Relaxed point defects in VCuK2S4 (Fddd)

Each is one defect in a periodic cell, named by the atoms that it adds and removes. Nearby atoms may have rearranged, and its site needn't be the most stable one. Unless it was free, the lattice is the bulk crystal's, which may come from another functional.

One S vacancy (Cu6K12S23V6, charge +2), relaxed in r2SCAN:
47
Lattice="-8.0339 6.4676 0 -8.0339 -6.4676 0 0 6.4676 11.5028" pbc="T T T"
K -3.391 -1.445 1.048
K -8.659 -1.692 1.099
K -6.057 4.735 1.106
S -6.053 -3.561 1.591
S -11.181 0.326 1.556
S -6.049 0.447 1.642
S -3.418 2.855 1.653
S -8.515 6.798 1.743
S -8.985 3.025 2.032
Cu -12.762 1.438 2.562
V -4.7 1.61 2.883
Cu -1.978 1.592 2.889
V -15.331 1.68 2.91
V -10.068 1.459 2.968
Cu -7.399 1.663 3.021
S -8.594 -3.57 4.123
S -8.793 0.233 4.13
S -3.437 0.278 4.054
S -5.905 2.868 4.186
S -5.909 6.978 4.167
K -6.056 -1.569 4.645
K -3.361 4.734 4.615
K -8.532 5.004 4.653
K -7.354 1.655 7.013
K -10.063 8.084 6.97
K -12.754 1.59 7.117
S -10.168 3.61 7.234
S -9.968 -0.33 7.37
S -4.762 3.593 7.397
S -12.666 6.15 7.385
S -7.282 6.139 7.374
S -7.464 10.064 7.399
Cu -8.724 4.82 8.531
V -11.402 4.84 8.555
Cu -14.073 4.868 8.622
V -6.039 4.855 8.609
Cu -3.355 4.874 8.627
V -0.676 4.877 8.624
S -7.449 -0.32 9.849
S -12.638 3.568 9.806
S -7.307 3.579 9.815
S -10.13 6.066 9.809
S -4.794 6.138 9.848
S -9.958 10.101 9.888
K -10.028 1.647 10.242
K -12.705 8.11 10.198
K -7.414 8.058 10.217

One S vacancy (Cu6K12S23V6, charge +1, atomic moments summing to 0.8 μB), relaxed in r2SCAN:
47
Lattice="-8.0339 6.4676 0 -8.0339 -6.4676 0 0 6.4676 11.5028" pbc="T T T"
K -8.66 -1.715 1.131
K -3.373 -1.466 1.063
K -6.018 4.775 1.139
S -11.266 0.311 1.462
S -5.995 -3.512 1.717
S -6.015 0.436 1.651
S -3.411 2.867 1.671
S -8.513 6.893 1.656
S -8.841 3.071 1.814
Cu -12.766 1.386 2.625
V -9.968 1.49 2.713
V -4.668 1.594 2.896
Cu -1.97 1.597 2.897
V -15.333 1.673 2.934
Cu -7.347 1.724 2.979
S -3.406 0.24 4.048
S -5.988 6.849 4.134
S -8.593 -3.59 4.17
S -8.846 0.404 4.167
S -5.867 2.843 4.216
K -6.143 -1.489 4.637
K -3.325 4.804 4.592
K -8.584 4.924 4.607
K -7.377 1.635 7.043
K -10.075 8.082 6.976
K -12.765 1.584 7.11
S -10.184 3.594 7.257
S -9.967 -0.331 7.412
S -4.776 3.596 7.397
S -12.677 6.139 7.384
S -7.29 6.118 7.371
S -7.481 10.056 7.41
Cu -8.733 4.807 8.537
V -11.408 4.843 8.568
Cu -14.082 4.855 8.633
V -6.048 4.85 8.62
Cu -3.366 4.864 8.64
V -0.686 4.861 8.654
S -12.633 3.574 9.831
S -7.316 3.569 9.832
S -10.125 6.078 9.803
S -7.455 -0.356 9.896
S -4.809 6.126 9.867
S -9.981 10.063 9.888
K -10.039 1.637 10.248
K -12.73 8.091 10.222
K -7.408 8.083 10.259

One V vacancy (Cu6K12S24V5, charge -5), relaxed in r2SCAN:
47
Lattice="-8.0339 6.4676 0 -8.0339 -6.4676 0 0 6.4676 11.5028" pbc="T T T"
K -3.321 -1.59 1.316
S -5.723 -3.498 1.4
S -0.928 0.341 1.385
K -8.542 -2.274 1.475
K -6.178 5.444 1.488
S -11.184 0.342 1.645
S -6.003 0.348 1.599
S -8.724 2.909 1.604
S -3.546 2.912 1.645
Cu -12.694 1.619 2.874
V -9.955 1.623 2.872
Cu -7.362 1.626 2.872
V -4.771 1.626 2.87
Cu -2.047 1.625 2.876
S -8.722 0.338 4.139
S -3.553 0.336 4.098
S -11.185 2.901 4.101
S -6.002 2.903 4.143
K -6.178 -2.204 4.261
K -8.542 5.519 4.273
S -5.72 6.739 4.349
S -0.925 2.9 4.366
K -3.317 4.833 4.433
K -7.371 1.622 6.82
K -12.672 1.545 6.888
K -10.101 8.153 6.917
S -9.949 -0.333 7.398
S -10.136 3.6 7.368
S -4.788 3.584 7.389
S -12.641 6.124 7.386
S -7.301 6.137 7.39
S -7.444 10.061 7.364
Cu -14.06 4.855 8.627
V -11.388 4.854 8.628
Cu -8.721 4.852 8.627
V -6.059 4.854 8.626
Cu -3.355 4.855 8.626
V -0.645 4.853 8.626
S -7.447 -0.354 9.889
S -12.643 3.585 9.869
S -7.297 3.57 9.862
S -10.133 6.103 9.891
S -4.788 6.126 9.861
S -9.951 10.039 9.852
K -10.101 1.551 10.338
K -7.372 8.086 10.43
K -12.669 8.163 10.366

One V vacancy (Cu6K12S24V5, charge -3, atomic moments summing to 1.4 μB), loosely relaxed in r2SCAN:
47
Lattice="-8.0339 6.4676 0 -8.0339 -6.4676 0 0 6.4676 11.5028" pbc="T T T"
K -3.344 -1.611 1.27
S -5.823 -3.566 1.506
K -8.577 -2.051 1.456
S -0.851 0.347 1.507
K -6.143 5.288 1.454
S -5.992 0.35 1.605
S -8.726 2.902 1.601
S -3.544 2.909 1.649
S -11.173 0.334 1.653
Cu -12.695 1.615 2.876
V -9.947 1.623 2.871
Cu -7.356 1.628 2.873
V -4.766 1.627 2.874
Cu -2.022 1.616 2.871
S -8.724 0.347 4.14
S -3.55 0.335 4.096
S -11.176 2.904 4.095
S -5.992 2.903 4.143
S -0.876 2.908 4.248
S -5.842 6.815 4.239
K -6.154 -2.057 4.293
K -8.587 5.285 4.298
K -3.352 4.86 4.481
K -12.694 1.591 6.858
K -7.361 1.625 6.863
K -10.074 8.121 6.863
S -9.953 -0.332 7.401
S -10.129 3.595 7.38
S -4.78 3.579 7.4
S -12.637 6.111 7.381
S -7.285 6.115 7.382
S -7.452 10.063 7.375
Cu -14.062 4.854 8.625
V -11.385 4.852 8.627
Cu -8.712 4.852 8.627
V -6.041 4.855 8.628
Cu -3.352 4.857 8.626
V -0.66 4.854 8.624
S -9.954 10.042 9.848
S -7.452 -0.355 9.874
S -12.641 3.593 9.87
S -7.282 3.592 9.873
S -10.13 6.106 9.877
S -4.78 6.133 9.852
K -10.068 1.588 10.388
K -12.689 8.12 10.397
K -7.366 8.08 10.387

One V vacancy (Cu6K12S24V5, charge -1, atomic moments summing to 1.4 μB), loosely relaxed in r2SCAN:
47
Lattice="-8.0339 6.4676 0 -8.0339 -6.4676 0 0 6.4676 11.5028" pbc="T T T"
K -3.377 -1.627 1.08
K -8.564 -1.798 1.247
K -6.179 5.078 1.25
S -5.895 -3.375 1.445
S -8.89 6.558 1.485
S -5.846 0.53 1.599
S -8.923 2.704 1.586
S -3.268 2.993 1.836
S -11.48 0.234 1.865
Cu -7.378 1.635 2.85
Cu -1.956 1.397 2.859
V -10.075 1.485 2.946
Cu -12.805 1.84 2.853
V -4.683 1.77 2.935
S -8.707 0.209 4.081
S -6.04 3.069 4.058
S -14.522 1.157 4.195
S -11.215 2.789 4.241
S -8.288 8.598 4.179
K -6.007 -1.807 4.318
S -3.561 0.484 4.26
K -8.748 5.045 4.341
K -3.32 4.817 4.647
K -7.349 1.628 6.862
K -12.746 1.686 7.037
K -9.995 8.028 7.045
S -9.944 -0.329 7.337
S -7.274 6.09 7.305
S -7.425 10.073 7.313
S -10.124 3.59 7.447
S -4.749 3.559 7.353
S -12.607 6.102 7.432
Cu -14.046 4.827 8.63
V -6.014 4.846 8.564
Cu -8.688 4.88 8.631
Cu -3.329 4.857 8.568
V -0.653 4.859 8.561
V -11.368 4.853 8.693
S -7.454 -0.351 9.809
S -7.245 3.606 9.828
S -4.761 6.145 9.776
S -9.936 10.041 9.789
S -12.636 3.598 9.938
S -10.097 6.118 9.93
K -7.35 8.093 10.304
K -10.026 1.577 10.42
K -12.712 8.112 10.395

One V vacancy (Cu6K12S24V5, charge -4, atomic moments summing to 0.7 μB), relaxed in r2SCAN:
47
Lattice="-8.0339 6.4676 0 -8.0339 -6.4676 0 0 6.4676 11.5028" pbc="T T T"
K -3.324 -1.598 1.281
S -5.732 -3.527 1.426
S -0.915 0.355 1.412
K -8.549 -2.218 1.457
K -6.169 5.393 1.466
S -11.188 0.331 1.647
S -5.994 0.356 1.601
S -8.733 2.898 1.605
S -3.537 2.921 1.649
Cu -12.694 1.618 2.875
V -9.968 1.623 2.872
Cu -7.361 1.626 2.872
V -4.758 1.627 2.871
Cu -2.039 1.625 2.876
S -8.731 0.347 4.137
S -3.543 0.328 4.094
S -11.189 2.911 4.1
S -5.994 2.895 4.143
K -6.168 -2.153 4.284
S -0.912 2.887 4.34
K -8.551 5.462 4.292
S -5.732 6.766 4.326
K -3.322 4.838 4.467
K -7.372 1.622 6.833
K -12.673 1.565 6.898
K -10.098 8.147 6.919
S -9.952 -0.334 7.4
S -10.137 3.604 7.369
S -4.79 3.594 7.384
S -12.639 6.123 7.389
S -7.299 6.138 7.398
S -7.445 10.058 7.374
Cu -14.059 4.855 8.626
V -11.389 4.853 8.629
Cu -8.722 4.853 8.626
V -6.056 4.855 8.626
Cu -3.357 4.856 8.626
V -0.65 4.853 8.626
S -9.955 10.04 9.85
S -7.447 -0.352 9.878
S -12.642 3.586 9.867
S -7.296 3.57 9.854
S -10.136 6.101 9.887
S -4.791 6.117 9.867
K -10.098 1.559 10.333
K -12.673 8.144 10.356
K -7.373 8.086 10.416

One V vacancy (Cu6K12S24V5, charge -2, atomic moments summing to 0.7 μB), relaxed in r2SCAN:
47
Lattice="-8.0339 6.4676 0 -8.0339 -6.4676 0 0 6.4676 11.5028" pbc="T T T"
K -3.389 -1.631 1.111
K -8.541 -1.849 1.305
K -6.222 5.136 1.303
S -5.864 -3.353 1.407
S -8.941 6.504 1.442
S -5.843 0.546 1.567
S -8.929 2.677 1.557
S -11.502 0.221 1.903
S -3.251 3.006 1.864
Cu -7.377 1.631 2.834
Cu -1.913 1.418 2.868
V -10.086 1.491 2.943
Cu -12.843 1.836 2.873
V -4.667 1.757 2.927
S -8.704 0.222 4.089
S -6.039 3.05 4.063
S -3.55 0.449 4.227
S -0.25 2.22 4.246
S -11.214 2.829 4.214
K -6.025 -1.844 4.291
K -8.729 5.09 4.298
S -6.518 7.596 4.253
K -3.302 4.798 4.63
K -7.351 1.625 6.843
K -12.743 1.686 6.985
K -9.993 8.028 7
S -9.941 -0.335 7.322
S -4.749 3.559 7.339
S -7.279 6.092 7.308
S -7.412 10.068 7.324
S -10.127 3.588 7.445
S -12.603 6.107 7.43
Cu -14.042 4.837 8.634
V -6.016 4.843 8.558
Cu -8.69 4.873 8.632
Cu -3.327 4.855 8.558
V -0.646 4.859 8.558
V -11.367 4.855 8.693
S -7.459 -0.347 9.814
S -7.239 3.603 9.828
S -4.76 6.144 9.768
S -9.935 10.043 9.785
S -12.636 3.606 9.944
S -10.092 6.111 9.936
K -7.348 8.095 10.314
K -12.698 8.117 10.424
K -10.034 1.558 10.468

One interstitial S atom (Cu6K12S25V6, charge -2), loosely relaxed in r2SCAN:
49
Lattice="-8.0339 6.4676 0 -8.0339 -6.4676 0 0 6.4676 11.5028" pbc="T T T"
K -8.663 -1.519 1.174
K -6.061 4.759 1.155
K -3.353 -1.615 1.261
S -6.11 -3.569 1.621
S -8.631 6.814 1.619
S -5.974 0.318 1.73
S -8.754 2.945 1.741
S -11.243 0.435 1.753
S -3.484 2.835 1.789
Cu -2.004 1.548 2.937
V -15.4 1.617 2.853
Cu -12.726 1.697 2.926
V -4.692 1.549 3.011
Cu -7.366 1.622 2.969
V -10.038 1.701 3.002
S -8.62 -3.571 4.093
S -6.102 6.799 4.077
S -3.397 0.233 4.172
S -11.337 3 4.177
S -8.811 0.417 4.259
S -5.928 2.811 4.28
K -3.35 4.854 4.518
K -6.059 -1.581 4.623
K -8.679 4.81 4.627
K -12.631 1.587 6.824
K -10.136 8.106 6.826
K -7.365 1.618 7.094
S -7.122 6.081 7.292
S -7.602 10.085 7.295
S -10.022 -0.31 7.441
S -10.092 3.528 7.466
S -4.702 3.538 7.452
S -12.668 6.159 7.457
Cu -14.132 4.787 8.495
Cu -8.628 4.91 8.487
V -5.983 4.825 8.642
V -0.706 4.881 8.641
V -11.382 4.846 8.721
Cu -3.341 4.847 8.714
S -12.841 3.215 9.434
S -9.921 6.472 9.438
S -7.418 -0.359 9.842
S -7.303 3.6 9.846
S -4.785 6.062 9.955
S -9.928 10.105 9.958
K -7.363 8.081 10.233
K -10.13 1.737 10.341
K -12.632 7.956 10.322
S -11.37 4.828 11.057

One interstitial S atom (Cu6K12S25V6, charge -1, atomic moments summing to 0.9 μB), loosely relaxed in r2SCAN:
49
Lattice="-8.0339 6.4676 0 -8.0339 -6.4676 0 0 6.4676 11.5028" pbc="T T T"
K -8.747 -1.58 1.12
K -3.372 -1.608 1.238
K -6.116 4.816 1.33
S -6.141 -3.586 1.6
S -8.654 6.817 1.621
S -5.99 0.294 1.734
S -11.271 0.396 1.657
S -8.772 2.905 1.727
S -3.488 2.826 1.799
V -15.416 1.612 2.847
Cu -2.021 1.545 2.95
V -10.058 1.644 2.936
Cu -12.736 1.652 2.856
V -4.716 1.533 2.998
Cu -7.393 1.595 2.967
S -8.618 -3.584 4.096
S -11.341 2.919 4.132
S -6.114 6.816 4.076
S -3.427 0.249 4.178
S -8.848 0.365 4.199
S -5.96 2.8 4.263
K -6.068 -1.614 4.647
K -3.386 4.826 4.596
K -8.709 4.817 4.66
K -12.593 1.631 6.91
K -10.085 8.128 6.864
K -7.355 1.628 7.07
S -7.052 6.077 7.269
S -12.698 6.158 7.347
S -9.961 -0.335 7.441
S -10.044 3.606 7.416
S -7.54 10.014 7.4
S -4.67 3.513 7.477
Cu -14.122 4.83 8.516
Cu -8.564 4.968 8.5
V -5.94 4.835 8.639
V -11.252 5.04 8.633
Cu -3.307 4.847 8.714
V -0.671 4.865 8.678
S -9.844 6.561 9.515
S -12.822 3.309 9.673
S -7.381 -0.357 9.864
S -7.283 3.652 9.86
S -4.744 6.113 9.923
S -9.916 10.144 10.009
K -10.03 1.689 10.252
K -12.664 8.032 10.26
K -7.359 8.075 10.367
S -11.728 4.613 10.811

One interstitial K atom (Cu6K13S24V6, charge +1), relaxed in r2SCAN:
49
Lattice="-8.0339 6.4676 0 -8.0339 -6.4676 0 0 6.4676 11.5028" pbc="T T T"
K -6.09 4.777 1.184
K -3.399 -1.652 1.288
S -6.082 -3.695 1.573
S -11.14 0.316 1.615
S -8.662 6.795 1.589
S -5.911 0.472 1.684
S -8.737 2.922 1.745
S -3.436 2.932 1.892
K -8.18 -1.502 2.057
V -15.357 1.494 2.823
Cu -12.679 1.504 2.789
V -10 1.63 2.931
Cu -1.972 1.551 2.95
Cu -7.333 1.675 3.031
V -4.67 1.591 3.051
S -6.054 6.648 3.977
S -3.391 0.233 4.142
S -11.365 2.833 4.082
S -0.458 2.72 4.189
S -8.789 0.458 4.303
S -5.894 2.797 4.352
K -8.697 4.84 4.493
K -3.392 4.892 4.616
K -5.936 -1.777 4.688
K -10.201 8.272 6.738
K -12.743 1.595 6.981
K -7.526 1.671 7.05
S -10.249 3.717 7.143
S -7.22 6.09 7.194
S -12.887 6.183 7.177
S -10.049 -0.416 7.408
S -4.844 3.515 7.521
S -7.535 9.969 7.5
V -11.488 5.035 8.322
Cu -8.797 4.986 8.345
Cu -14.137 4.9 8.574
V -6.131 4.872 8.607
Cu -3.442 4.837 8.717
V -0.74 4.836 8.682
S -10.22 6.511 9.302
S -7.492 -0.312 9.842
S -7.534 3.712 9.811
S -12.56 3.776 9.768
S -4.908 6.147 9.868
S -10.02 10.154 10.023
K -10.205 1.328 10.255
K -12.858 8.132 10.27
K -7.466 8.102 10.273
K -10.08 4.493 11.386

One interstitial Cu atom (Cu7K12S24V6, charge +1), relaxed in r2SCAN:
49
Lattice="-8.0339 6.4676 0 -8.0339 -6.4676 0 0 6.4676 11.5028" pbc="T T T"
Cu -4.674 0.983 0.256
K -8.793 -1.682 1.241
K -5.983 4.82 1.159
K -3.28 -1.799 1.278
S -3.474 2.504 1.346
S -6.125 -3.696 1.612
S -8.805 2.748 1.605
S -6.048 0.089 1.744
S -11.33 0.229 1.749
S -8.579 6.65 1.662
Cu -2.037 1.434 2.79
V -10.046 1.536 2.916
V -4.71 1.454 2.854
V -15.432 1.554 2.87
Cu -12.74 1.573 2.934
Cu -7.379 1.571 2.893
S -8.753 -3.607 3.978
S -5.876 2.879 3.983
S -3.456 0.276 4.13
S -11.285 2.862 4.112
S -8.767 0.348 4.196
S -6.164 6.872 4.226
K -6.073 -1.771 4.582
K -8.675 4.792 4.558
K -3.371 4.917 4.659
K -7.209 1.635 6.912
K -12.643 1.72 6.949
K -10.047 8.126 6.914
S -12.559 6.072 7.316
S -9.871 -0.281 7.373
S -9.99 3.599 7.442
S -7.265 6.208 7.436
S -7.452 10.048 7.384
S -4.743 3.731 7.467
Cu -14.009 4.84 8.558
V -11.329 4.85 8.62
V -0.615 4.907 8.62
Cu -3.29 4.996 8.643
Cu -8.652 4.929 8.706
V -5.98 5.027 8.691
S -7.332 -0.312 9.815
S -12.606 3.586 9.828
S -4.65 6.427 9.813
S -10.15 6.147 9.9
S -9.942 10.188 9.901
S -7.154 3.805 10.006
K -9.756 1.688 10.156
K -7.57 8.128 10.195
K -12.687 8.099 10.28

One interstitial V atom (Cu6K12S24V7, charge +3, atomic moments summing to 1.8 μB), loosely relaxed in r2SCAN:
49
Lattice="-8.0339 6.4676 0 -8.0339 -6.4676 0 0 6.4676 11.5028" pbc="T T T"
K -5.997 4.959 1.215
K -3.401 -1.765 1.257
S -6.044 0.564 1.344
K -8.694 -1.635 1.384
S -3.319 2.649 1.372
S -8.866 2.937 1.632
S -6.141 -3.642 1.702
S -11.3 0.31 1.717
S -8.577 6.661 1.683
Cu -2.036 1.4 2.82
V -4.698 1.608 2.795
Cu -7.363 1.773 2.801
V -15.434 1.548 2.921
V -10.028 1.606 2.902
Cu -12.734 1.58 2.968
S -3.594 0.226 3.983
S -5.828 2.994 3.955
S -8.637 0.385 4.056
S -0.748 2.795 4.06
S -11.272 2.816 4.195
S -6.151 6.834 4.23
K -6.092 -1.833 4.608
K -8.714 4.807 4.575
K -3.285 4.999 4.617
K -7.161 1.552 6.813
K -10.149 8.111 6.838
K -12.674 1.599 6.898
S -9.821 -0.298 7.309
S -7.489 9.951 7.334
S -4.814 3.794 7.416
S -12.473 5.821 7.371
S -9.954 3.407 7.617
S -7.346 6.208 7.591
Cu -14.027 4.672 8.514
Cu -3.27 4.993 8.519
V -0.615 4.847 8.562
V -11.315 4.624 8.727
V -5.989 5.021 8.735
Cu -8.654 4.82 8.852
S -15.305 6.042 9.752
S -10.003 10.16 9.807
S -12.818 3.374 9.918
S -4.495 6.299 9.91
S -7.062 3.792 10.105
S -10.245 5.881 10.078
K -9.415 1.609 10.34
K -12.665 8.07 10.346
K -7.897 8.05 10.27
V -4.659 8.068 11.319

One interstitial V atom (Cu6K12S24V7, charge +4, atomic moments summing to 1 μB), relaxed in r2SCAN:
49
Lattice="-8.0339 6.4676 0 -8.0339 -6.4676 0 0 6.4676 11.5028" pbc="T T T"
K -3.413 -1.748 1.206
K -6 4.936 1.162
S -6.044 0.564 1.348
K -8.694 -1.635 1.358
S -3.316 2.641 1.386
S -8.875 2.941 1.623
S -8.574 6.659 1.688
S -6.131 -3.622 1.753
S -11.313 0.296 1.773
Cu -2.039 1.371 2.849
V -4.699 1.605 2.793
Cu -7.358 1.808 2.798
V -15.443 1.533 2.928
V -10.022 1.632 2.908
Cu -12.741 1.584 2.974
S -3.61 0.217 3.991
S -5.819 3.002 3.954
S -8.641 0.444 4.076
S -0.737 2.744 4.095
S -11.3 2.861 4.158
S -6.125 6.789 4.193
K -6.139 -1.795 4.639
K -3.238 4.955 4.641
K -8.712 4.81 4.658
K -12.676 1.596 6.907
K -7.125 1.555 6.867
K -10.172 8.102 6.9
S -9.813 -0.289 7.306
S -7.493 9.937 7.337
S -4.801 3.801 7.414
S -12.47 5.812 7.359
S -9.955 3.404 7.609
S -7.345 6.194 7.567
Cu -14.025 4.673 8.496
Cu -3.264 5.007 8.514
V -0.611 4.847 8.557
V -11.318 4.625 8.722
V -5.985 5.017 8.729
Cu -8.656 4.819 8.828
S -15.299 6.044 9.742
S -10.005 10.164 9.803
S -12.813 3.37 9.901
S -4.516 6.308 9.896
S -7.075 3.777 10.084
S -10.234 5.901 10.054
K -7.879 8.063 10.23
K -9.433 1.583 10.309
K -12.663 8.07 10.327
V -4.661 8.076 11.322

One interstitial V atom (Cu6K12S24V7, charge +2, atomic moments summing to 2.6 μB), loosely relaxed in r2SCAN:
49
Lattice="-8.0339 6.4676 0 -8.0339 -6.4676 0 0 6.4676 11.5028" pbc="T T T"
K -6.022 4.932 1.247
K -3.357 -1.744 1.278
K -8.695 -1.635 1.327
S -5.984 0.428 1.453
S -3.376 2.778 1.47
S -8.834 2.891 1.615
S -6.112 -3.618 1.689
S -11.309 0.307 1.696
S -8.586 6.732 1.652
Cu -2.023 1.491 2.817
V -4.688 1.602 2.846
Cu -7.356 1.699 2.804
V -15.423 1.589 2.902
V -10.023 1.587 2.885
Cu -12.726 1.584 2.952
S -3.504 0.269 4.038
S -5.886 2.941 4.019
S -8.674 0.34 4.054
S -0.7 2.845 4.065
S -11.259 2.81 4.18
S -6.154 6.841 4.201
K -8.709 4.811 4.547
K -6.054 -1.781 4.594
K -3.316 4.945 4.599
K -7.195 1.558 6.836
K -10.126 8.089 6.848
K -12.681 1.594 6.928
S -9.848 -0.314 7.35
S -4.764 3.709 7.433
S -12.541 5.906 7.383
S -7.483 9.963 7.375
S -9.99 3.47 7.526
S -7.314 6.146 7.507
Cu -14.026 4.694 8.576
V -0.628 4.845 8.605
Cu -3.294 4.974 8.587
V -11.318 4.7 8.681
V -5.998 4.944 8.701
Cu -8.658 4.821 8.78
S -15.338 6.037 9.818
S -12.693 3.384 9.882
S -4.629 6.29 9.881
S -9.995 10.148 9.863
S -7.121 3.714 10.041
S -10.199 5.953 10.008
K -7.796 8.037 10.214
K -9.532 1.61 10.26
K -12.67 8.062 10.324
V -4.665 8.07 11.392

S in place of one K atom (Cu6K11S25V6, charge +1), loosely relaxed in r2SCAN:
48
Lattice="-8.0339 6.4676 0 -8.0339 -6.4676 0 0 6.4676 11.5028" pbc="T T T"
K -6.159 4.653 0.888
K -8.698 -1.549 1.055
K -3.147 -1.715 1.329
S -8.782 2.67 1.478
S -3.439 2.842 1.503
S -6.081 -3.582 1.617
S -5.936 0.196 1.647
S -8.563 6.774 1.645
S -11.338 0.238 1.724
V -10.012 1.538 2.844
Cu -7.326 1.567 2.806
Cu -1.994 1.608 2.772
V -4.651 1.708 2.832
V -15.388 1.65 2.868
Cu -12.705 1.625 2.898
S -8.673 -3.53 4.011
S -5.97 2.966 3.97
S -8.708 0.337 4.108
S -3.471 0.446 4.08
S -11.209 2.892 4.053
S -6.132 6.947 4.218
K -8.653 4.917 4.533
K -3.325 4.91 4.516
K -6.003 -1.731 4.626
K -7.387 1.627 6.894
K -12.755 1.704 6.93
S -10.13 3.713 7.246
K -10.01 8.102 7.17
S -4.88 3.845 7.327
S -12.693 6.215 7.345
S -7.57 10.192 7.298
S -10.049 -0.222 7.366
S -7.306 6.314 7.682
Cu -14.12 4.897 8.543
V -11.445 4.878 8.531
Cu -3.369 4.917 8.538
Cu -8.789 4.89 8.644
V -0.732 4.954 8.595
V -6.146 4.869 8.72
S -12.694 3.522 9.662
S -7.478 -0.276 9.802
S -7.385 3.478 9.766
S -10.051 10.163 9.832
S -10.266 6.056 9.896
K -10.067 1.653 10.236
S -4.798 5.927 10.229
K -12.733 8.062 10.372
S -6.261 7.169 11.168

S in place of one K atom (Cu6K11S25V6, charge -1), relaxed in r2SCAN:
48
Lattice="-8.0339 6.4676 0 -8.0339 -6.4676 0 0 6.4676 11.5028" pbc="T T T"
K -6.327 4.411 0.776
K -8.598 -1.467 1.068
S -6.097 -3.607 1.624
K -3.462 -1.606 1.582
S -3.488 2.93 1.643
S -8.638 6.802 1.596
S -11.303 0.285 1.713
S -5.958 0.404 1.684
S -8.896 2.865 1.814
V -15.421 1.604 2.844
Cu -2.029 1.637 2.805
Cu -12.755 1.564 2.894
V -4.706 1.656 2.914
V -10.092 1.542 3.003
Cu -7.399 1.6 2.972
S -8.638 -3.57 4.048
S -3.412 0.415 4.141
S -6.183 6.814 4.121
S -8.793 0.292 4.214
S -11.382 2.781 4.241
S -5.966 2.899 4.17
K -6.002 -1.591 4.477
K -8.733 4.805 4.52
K -3.384 4.838 4.596
K -7.322 1.573 6.937
K -9.732 8.021 7.04
K -12.905 1.61 7.101
S -15.405 3.86 7.123
S -7.221 5.858 7.244
S -10.087 3.482 7.322
S -12.464 6.16 7.283
S -9.944 -0.341 7.503
S -4.639 3.434 7.481
V -11.312 4.804 8.533
Cu -13.955 4.96 8.458
Cu -8.659 4.712 8.581
V -6.001 4.721 8.616
Cu -3.376 4.86 8.655
V -0.541 4.863 8.685
S -12.632 3.572 9.711
S -7.294 -0.233 9.751
S -10.062 5.998 9.822
S -4.859 6.086 9.842
S -8.588 9.323 9.845
S -7.257 3.461 9.855
K -10.086 1.56 10.308
K -12.55 8.063 10.341
S -10.128 10.598 10.376

S in place of one K atom (Cu6K11S25V6, charge -3), loosely relaxed in r2SCAN:
48
Lattice="-8.0339 6.4676 0 -8.0339 -6.4676 0 0 6.4676 11.5028" pbc="T T T"
K -8.451 -1.031 0.725
K -6.287 4.27 0.715
K -3.35 -1.626 1.316
S -6.14 -3.552 1.604
S -11.305 0.316 1.641
S -8.607 6.78 1.594
S -5.919 0.487 1.737
S -8.811 2.73 1.737
S -3.427 2.921 1.651
V -15.403 1.606 2.84
Cu -12.747 1.622 2.817
Cu -1.99 1.602 2.82
V -10.069 1.565 2.987
V -4.659 1.66 2.978
Cu -7.362 1.61 3.116
S -8.616 -3.634 4.108
S -3.345 0.318 4.117
S -11.398 2.905 4.124
S -6.119 6.842 4.095
S -8.811 0.322 4.288
S -5.911 2.896 4.287
K -6.033 -1.589 4.448
K -8.705 4.813 4.441
K -3.346 4.849 4.426
K -7.358 1.608 6.954
K -12.974 1.62 7.178
S -10.124 3.527 7.192
S -15.573 3.864 7.208
S -7.167 5.836 7.217
S -12.607 6.162 7.202
K -9.745 8.082 7.212
S -10.092 -0.17 7.542
S -4.617 3.409 7.556
V -11.37 4.834 8.398
Cu -8.689 4.723 8.484
Cu -14.047 4.959 8.483
V -0.687 5.004 8.643
V -5.99 4.698 8.654
Cu -3.334 4.853 8.8
S -12.622 3.605 9.649
S -10.127 6.069 9.649
S -7.36 -0.213 9.802
S -7.343 3.443 9.812
S -4.9 6.018 9.96
S -9.792 10.141 9.951
K -10.112 1.678 10.37
K -12.632 8.009 10.376
S -7.441 8.116 10.91

S in place of one K atom (Cu6K11S25V6, charge -2, atomic moments summing to 0.9 μB), loosely relaxed in r2SCAN:
48
Lattice="-8.0339 6.4676 0 -8.0339 -6.4676 0 0 6.4676 11.5028" pbc="T T T"
K -8.425 -1.215 0.844
K -6.128 4.474 0.855
K -3.276 -1.654 1.227
S -6.093 -3.628 1.518
S -8.631 2.623 1.524
S -11.312 0.22 1.59
S -3.415 2.815 1.638
S -8.576 6.718 1.663
S -5.793 0.232 1.951
V -15.341 1.599 2.824
Cu -12.677 1.626 2.77
V -9.984 1.451 2.888
Cu -1.938 1.594 2.861
V -4.594 1.625 3.03
Cu -7.28 1.534 3.112
S -11.236 2.982 3.926
S -8.534 -3.576 4.038
S -6.037 6.886 4.112
S -5.897 2.932 4.197
S -8.73 0.245 4.254
S -3.276 0.461 4.304
K -3.291 4.841 4.449
K -5.904 -1.69 4.537
K -8.658 4.86 4.492
K -7.382 1.613 6.919
K -12.892 1.625 7.044
S -10.189 3.571 7.19
K -9.896 8.087 7.183
S -15.619 3.807 7.252
S -7.279 5.984 7.253
S -12.678 6.168 7.289
S -10.094 -0.152 7.466
S -4.72 3.554 7.455
V -11.434 4.821 8.455
Cu -8.751 4.764 8.479
Cu -14.113 4.916 8.538
V -6.073 4.797 8.613
V -0.749 5.005 8.613
Cu -3.42 4.959 8.71
S -12.686 3.54 9.667
S -10.185 6.025 9.723
S -7.441 -0.243 9.817
S -7.368 3.482 9.764
S -4.95 6.091 9.929
S -9.967 10.2 9.883
K -10.107 1.66 10.334
K -12.671 8.042 10.311
S -7.823 8.29 11.326
